Relaxed structures from a DFT study of these cases:
- perovskite BaTiO3 with 2 Ca for Ba in 8 formula units; one quasi-random cell, stress-free
- perovskite CaTiO3; stress-free

They can include metastable forms, forms that only their symmetry keeps from distorting, and reference structures, such as a clean host or a free molecule. Many lattices were held, and may come from another functional. Learned potentials proposed many of the starting structures, and made any amorphous part.

A crystal, started in the perovskite structure (Ba3CaTi4O12), relaxed in PBEsol with the lattice free:
{"group": "P4mm", "cell": {"a": 7.84, "c": 4.043}, "sites": [["Ba", "1a", 0, 0, 0.0136], ["Ba", "2c", 0, 0.5, 0.0118], ["Ca", "1b", 0.5, 0.5, 0.1034], ["O", "4d", 0.2568, 0.2568, 0.9807], ["O", "4e", 0, 0.2521, 0.4941], ["O", "4f", 0.256, 0.5, 0.4754], ["Ti", "4d", 0.2532, 0.2532, 0.5299]]}

A crystal, started in the perovskite structure (Ba3CaTi4O12), relaxed in r2SCAN+rVV10 with the lattice free:
{"group": "P4mm", "cell": {"a": 7.861, "c": 4.048}, "sites": [["Ba", "1a", 0, 0, 0.0129], ["Ba", "2c", 0, 0.5, 0.0109], ["Ca", "1b", 0.5, 0.5, 0.0889], ["O", "4d", 0.2578, 0.2578, 0.9808], ["O", "4e", 0, 0.2524, 0.4956], ["O", "4f", 0.2569, 0.5, 0.478], ["Ti", "4d", 0.2538, 0.2538, 0.5298]]}

A crystal, started in the perovskite structure (Ba3CaTi4O12), relaxed in LDA with the lattice free:
{"group": "P4mm", "cell": {"a": 7.786, "c": 3.971}, "sites": [["Ba", "1a", 0, 0, 0.0106], ["Ba", "2c", 0, 0.5, 0.0088], ["Ca", "1b", 0.5, 0.5, 0.0963], ["O", "4d", 0.2567, 0.2567, 0.9863], ["O", "4e", 0, 0.2522, 0.4951], ["O", "4f", 0.2566, 0.5, 0.478], ["Ti", "4d", 0.2533, 0.2533, 0.5247]]}
